Relaxed structures: I4mm BaSrTi2O6(100) [perovskite (110)] on I-42d CuGaSe2(110)

2 cells of BaSrTi2O6(100) on 2 of CuGaSe2(110), with [001] along [1-10]; the film is strained by −0.2% and −1.0% in the plane and +0.7% along its normal. The learned potential PET-MAD placed the film on the substrate, for up to three pairs of terminations. DFT then relaxed up to 6 Å on each side of the interface, with the rest of the substrate held and the rest of the film rigid, and the same atoms of each slab alone.

The interface (14 Ba, 24 Cu, 24 Ga, 84 O, 48 Se, 14 Sr and 28 Ti atoms), relaxed in r2SCAN+rVV10:
236
Lattice="4.6083 6.4309 0 -8.9742 6.4309 0 0 0 57.6" pbc="T T F"
Se -3.401 2.473 7.199
Se -5.584 8.904 7.199
Se -7.938 5.701 7.541
Se -1.146 5.7 7.541
Cu -1.494 3.41 8.145
Ga -5.898 6.819 8.119
Ga 0.893 6.819 8.119
Cu -3.676 9.841 8.145
Cu -6.474 9.459 9.341
Cu 0.317 9.459 9.341
Se -4.485 5.522 9.549
Se 2.306 5.522 9.549
Ga -2.25 6.434 9.538
Ga 4.541 6.435 9.538
Se 0.098 2.423 9.554
Se -2.085 8.853 9.554
Ga -1.067 3.226 11.509
Se -7.863 5.647 11.529
Se -1.071 5.647 11.529
Cu -5.586 6.423 11.494
Cu 1.205 6.423 11.494
Se -5.537 8.832 11.485
Se 1.254 8.832 11.485
Ga -3.25 9.657 11.509
Cu 0 0 13.488
Se 0.021 2.399 13.503
Ga -4.487 3.215 13.488
Ga 2.304 3.215 13.488
Se -4.448 5.639 13.472
Se 2.343 5.639 13.472
Cu -2.183 6.431 13.488
Se -2.161 8.83 13.503
Se -3.356 2.424 15.481
Cu -1.091 3.215 15.466
Se -1.07 5.615 15.45
Ga -5.579 6.431 15.466
Ga 1.213 6.431 15.466
Se -5.539 8.855 15.481
Cu -3.274 9.646 15.466
Se -3.253 12.045 15.45
Ga 0 0 17.443
Se 0.039 2.424 17.428
Cu -4.487 3.215 17.443
Cu 2.304 3.215 17.443
Ga -2.183 6.431 17.443
Se -2.144 8.855 17.428
Se -4.466 5.615 17.459
Se 2.326 5.615 17.459
Ga -1.091 3.215 19.421
Se -7.843 5.639 19.437
Se -1.052 5.639 19.437
Cu -5.579 6.431 19.421
Cu 1.213 6.431 19.421
Se -5.557 8.83 19.406
Se 1.234 8.83 19.406
Ga -3.274 9.646 19.421
Cu 0 0 21.399
Se 0.021 2.399 21.415
Ga -4.487 3.215 21.399
Ga 2.304 3.215 21.399
Se -4.448 5.639 21.384
Se 2.343 5.639 21.384
Cu -2.183 6.431 21.399
Se -2.161 8.83 21.415
Se -3.356 2.424 23.392
Cu -1.091 3.215 23.377
Se -1.07 5.615 23.362
Ga -5.579 6.431 23.377
Ga 1.213 6.431 23.377
Se -5.539 8.855 23.392
Cu -3.274 9.646 23.377
Se -3.253 12.045 23.362
Se 0.119 2.39 25.254
Cu -4.573 3.279 25.292
Se 2.373 5.539 25.327
Se -4.485 5.662 25.381
Ga -2.179 6.449 25.359
Se -2.203 8.872 25.368
Ga -4.345 12.836 25.388
Cu -6.569 9.555 25.498
Se 1.229 8.783 27.144
Ga -1.131 3.16 27.159
Se -0.934 5.585 27.268
Cu 1.329 6.417 27.264
Se -7.85 5.653 27.42
Cu -5.609 6.47 27.355
Ga -3.272 9.67 27.424
Se -5.578 8.887 27.606
Cu -2.426 6.554 28.792
Se -0.047 2.286 29.087
Ga -4.316 3.166 29.202
Se -4.444 5.511 29.19
Ga 1.929 3.645 29.302
Se -2.028 8.812 29.314
Se 2.279 5.975 29.413
Cu -4.311 12.553 29.608
O 1.03 8.955 30.809
O -3.206 11.821 31.053
O 1.717 3.458 31.196
O -3.185 7.073 31.582
Ba -0.877 2.77 32.168
Ba -5.387 5.948 32.166
Sr -3.048 9.321 32.334
Sr 1.516 5.87 32.481
O -0.63 7.485 32.461
Ti 0.404 9.075 32.512
Ti -4.033 12.308 32.548
O -3.001 4.461 32.572
Ti -2.125 6.129 32.57
O -5.183 10.757 32.581
O -7.526 7.607 32.655
Ti -6.485 9.193 32.668
O 3.602 6.865 33.62
O -0.861 10.027 33.553
O -0.564 5.062 33.69
O -5.048 8.287 33.669
O 1.539 8.442 33.8
O -2.974 11.654 33.915
O 1.562 3.515 33.993
O -2.854 6.663 34.159
O -0.77 2.751 35.208
Sr -3.07 4.343 35.222
Ti 0.236 4.352 35.216
O -5.252 5.966 35.21
O 1.534 6.007 35.245
Ti -4.199 7.526 35.228
Ti 2.634 7.547 35.219
Sr -7.565 7.561 35.289
Ba -0.723 7.584 35.27
O -2.947 9.224 35.255
Ba -5.231 10.784 35.294
Ti -1.888 10.765 35.255
O -0.803 5.183 36.566
O 3.843 6.775 36.568
O -5.283 8.391 36.569
O 1.576 8.391 36.605
O -0.644 9.994 36.568
O -2.906 11.593 36.635
O 1.475 3.599 36.693
O -3.026 6.849 36.738
Ba -0.824 2.756 38.035
O -3.01 4.38 38.034
Ba -5.311 5.972 38.035
Ti -1.967 5.971 38.035
Sr 1.457 5.963 38.036
O -7.497 7.595 38.034
O -0.69 7.583 38.035
Ti -6.454 9.186 38.035
Sr -3.03 9.178 38.036
Ti 0.337 9.184 38.035
O -5.177 10.799 38.035
Ti -4.15 12.4 38.035
O 1.506 3.569 39.425
O -0.731 5.17 39.446
O -2.981 6.785 39.425
O 3.817 6.777 39.433
O -5.218 8.385 39.446
O -0.67 9.993 39.433
O 1.568 8.392 39.453
O -2.919 11.608 39.453
O -0.75 2.76 40.844
Sr -3.091 4.355 40.844
Ti 0.277 4.361 40.844
O -5.237 5.976 40.844
O 1.538 5.987 40.842
Sr -7.578 7.571 40.844
Ti -4.21 7.577 40.844
Ba -0.763 7.58 40.844
Ti 2.581 7.578 40.844
O -2.949 9.203 40.842
Ba -5.25 10.795 40.844
Ti -1.906 10.794 40.844
O -0.731 5.17 42.242
O -5.218 8.385 42.242
O 1.567 8.392 42.233
O -2.92 11.608 42.233
O 1.508 3.569 42.262
O -2.979 6.785 42.262
O 3.816 6.778 42.255
O -0.671 9.993 42.255
Ba -0.824 2.756 43.653
O -3.01 4.38 43.651
Ba -5.311 5.972 43.653
Ti -1.967 5.971 43.653
Sr 1.457 5.963 43.653
O -7.497 7.595 43.651
O -0.69 7.583 43.653
Ti -6.454 9.186 43.653
Sr -3.03 9.178 43.653
Ti 0.337 9.184 43.653
O -5.177 10.799 43.653
Ti -4.15 12.4 43.653
O 1.506 3.569 45.042
O -2.981 6.785 45.042
O -0.731 5.17 45.063
O 3.817 6.777 45.051
O -5.218 8.385 45.063
O 1.568 8.392 45.071
O -0.67 9.993 45.051
O -2.919 11.608 45.071
O -0.744 2.76 46.45
Sr -3.063 4.336 46.429
O -5.231 5.975 46.45
Sr -7.55 7.551 46.429
Ba -0.758 7.573 46.422
Ba -5.245 10.789 46.422
Ti 0.329 4.286 46.467
O 1.527 6.003 46.477
Ti -4.158 7.501 46.467
Ti 2.572 7.592 46.479
O -2.96 9.219 46.477
Ti -1.915 10.808 46.479
O -0.903 5.178 47.706
O 3.91 6.768 47.701
O -5.39 8.394 47.706
O -0.577 9.983 47.701
O 1.357 3.69 48.016
O -3.13 6.906 48.016
O 1.685 8.322 47.981
O -2.802 11.537 47.981
Ti -1.704 5.836 49.186
Sr 1.478 5.982 49.198
O -0.704 7.585 49.191
Ti -6.191 9.051 49.186
Sr -3.009 9.197 49.198
Ti 0.178 9.319 49.195
O -5.191 10.8 49.191
Ti -4.309 12.534 49.195
O -3.047 4.381 49.322
O -7.534 7.596 49.322
Ba -0.793 2.766 49.465
Ba -5.28 5.982 49.465
O -0.59 5.19 50.374
O 3.552 6.786 50.362
O -5.077 8.405 50.374
O -0.935 10.001 50.362

The strained slab of I4mm BaSrTi2O6(100) [perovskite (110)] alone (14 Ba, 84 O, 14 Sr and 28 Ti atoms), relaxed in r2SCAN+rVV10:
140
Lattice="4.6083 6.4309 0 -8.9742 6.4309 0 0 0 33.6" pbc="T T F"
O 1.392 3.782 7.3
O -3.094 6.997 7.3
O 1.594 8.2 7.29
O -2.893 11.415 7.29
Ba -0.807 2.759 8.21
Ba -5.294 5.973 8.209
O -3.039 4.38 8.327
O -7.526 7.595 8.327
Sr 1.507 5.985 8.448
Ti -2.093 6.14 8.448
O -0.741 7.591 8.446
Sr -2.98 9.2 8.449
Ti -6.58 9.356 8.447
O -5.228 10.806 8.446
Ti 0.598 9.046 8.452
Ti -3.889 12.262 8.452
O -0.612 5.087 9.634
O 3.638 6.89 9.634
O -5.099 8.301 9.634
O -0.849 10.105 9.634
O 1.547 3.438 9.963
O -2.94 6.653 9.963
O 1.475 8.531 9.955
O -3.012 11.747 9.955
O -0.783 2.777 11.18
Sr -3.073 4.362 11.208
Ti 0.247 4.357 11.16
O -5.27 5.993 11.18
O 1.526 6.002 11.163
Ti 2.654 7.539 11.181
Sr -7.56 7.578 11.208
Ti -4.241 7.572 11.16
Ba -0.747 7.578 11.213
O -2.961 9.217 11.163
Ba -5.235 10.793 11.213
Ti -1.833 10.754 11.181
O -0.784 5.186 12.524
O 3.835 6.78 12.535
O -5.271 8.401 12.524
O -0.652 9.995 12.535
O 1.48 3.609 12.646
O -3.007 6.824 12.646
O 1.571 8.365 12.628
O -2.916 11.58 12.628
Ba -0.821 2.757 13.984
O -3.007 4.38 13.982
Ba -5.308 5.973 13.984
Ti -1.964 5.971 13.983
Sr 1.459 5.964 13.984
O -7.494 7.596 13.982
O -0.687 7.584 13.984
Ti -6.451 9.187 13.983
Sr -3.028 9.179 13.984
Ti 0.34 9.185 13.984
O -5.174 10.8 13.984
Ti -4.147 12.401 13.984
O 1.509 3.57 15.373
O -0.729 5.171 15.394
O -2.978 6.785 15.373
O 3.819 6.778 15.382
O -5.216 8.386 15.394
O 1.571 8.393 15.402
O -0.668 9.994 15.382
O -2.916 11.609 15.402
O -0.748 2.761 16.792
Sr -3.088 4.356 16.793
Ti 0.279 4.362 16.792
O -5.235 5.976 16.792
O 1.54 5.988 16.791
Sr -7.575 7.572 16.793
Ti -4.208 7.578 16.792
Ba -0.761 7.581 16.792
Ti 2.584 7.579 16.792
O -2.947 9.204 16.791
Ba -5.248 10.796 16.792
Ti -1.903 10.794 16.792
O 1.51 3.57 18.21
O -0.729 5.17 18.19
O -2.977 6.785 18.21
O 3.819 6.778 18.203
O -5.216 8.386 18.19
O 1.569 8.393 18.181
O -0.668 9.994 18.203
O -2.918 11.608 18.181
Ba -0.821 2.757 19.601
O -3.007 4.38 19.599
Ba -5.308 5.973 19.601
Ti -1.964 5.971 19.601
Sr 1.459 5.964 19.601
O -7.494 7.596 19.599
O -0.687 7.584 19.601
Ti -6.451 9.187 19.601
Sr -3.028 9.179 19.601
Ti 0.34 9.185 19.601
O -5.174 10.8 19.601
Ti -4.147 12.401 19.601
O 1.509 3.57 20.99
O -0.729 5.171 21.012
O -2.978 6.785 20.99
O 3.819 6.778 20.999
O -5.216 8.386 21.012
O 1.571 8.393 21.019
O -0.668 9.994 20.999
O -2.916 11.609 21.019
O -0.742 2.761 22.398
Sr -3.061 4.337 22.378
Ti 0.332 4.287 22.415
O -5.228 5.976 22.398
O 1.53 6.004 22.426
Ti -4.155 7.502 22.415
Sr -7.548 7.552 22.378
Ba -0.756 7.574 22.37
Ti 2.574 7.593 22.427
O -2.957 9.219 22.426
Ba -5.243 10.79 22.37
Ti -1.913 10.809 22.427
O 3.912 6.769 23.65
O -0.575 9.984 23.65
O -0.9 5.179 23.654
O -5.387 8.395 23.654
O 1.688 8.323 23.929
O -2.799 11.538 23.929
O 1.36 3.691 23.964
O -3.127 6.907 23.964
Ti -1.701 5.837 25.134
Sr 1.48 5.983 25.146
O -0.702 7.586 25.14
Ti -6.188 9.052 25.134
Sr -3.007 9.198 25.146
Ti 0.18 9.319 25.143
O -5.189 10.801 25.14
Ti -4.307 12.535 25.143
O -3.045 4.382 25.27
O -7.532 7.597 25.27
Ba -0.791 2.767 25.414
Ba -5.278 5.983 25.414
O -0.587 5.191 26.323
O 3.555 6.787 26.311
O -5.074 8.406 26.323
O -0.932 10.002 26.311
